Relaxed structures from a DFT study of a free-standing (101) film of 4 cation layers cut from rutile (P42/mnm) SnO2; bare

They can include metastable forms, forms that only their symmetry keeps from distorting, and reference structures, such as a clean host or a free molecule. Many lattices were held, and may come from another functional. Learned potentials proposed many of the starting structures, and made any amorphous part.

A film (16 O and 8 Sn atoms), relaxed in r2SCAN+rVV10:
24
Lattice="4.7479 0 0 0 5.7259 0 0 0 23.6" pbc="T T F"
O 3.875 1.512 6.988
O 3.248 4.375 6.989
Sn 2.558 0.278 7.859
Sn 4.566 3.141 7.858
O 1.474 1.999 8.543
O 0.902 4.862 8.543
O 3.275 0.462 9.747
O 3.849 3.325 9.747
Sn 2.325 2.152 10.46
Sn 0.051 5.015 10.46
O 0.879 0.977 11.272
O 1.498 3.84 11.271
O 3.253 2.236 12.328
O 3.872 5.099 12.328
Sn 4.699 1.06 13.14
Sn 2.425 3.923 13.14
O 0.901 2.751 13.853
O 1.475 5.614 13.853
O 3.848 1.214 15.057
O 3.276 4.077 15.057
Sn 2.192 0.071 15.741
Sn 0.184 2.934 15.741
O 1.501 1.7 16.611
O 0.876 4.563 16.612
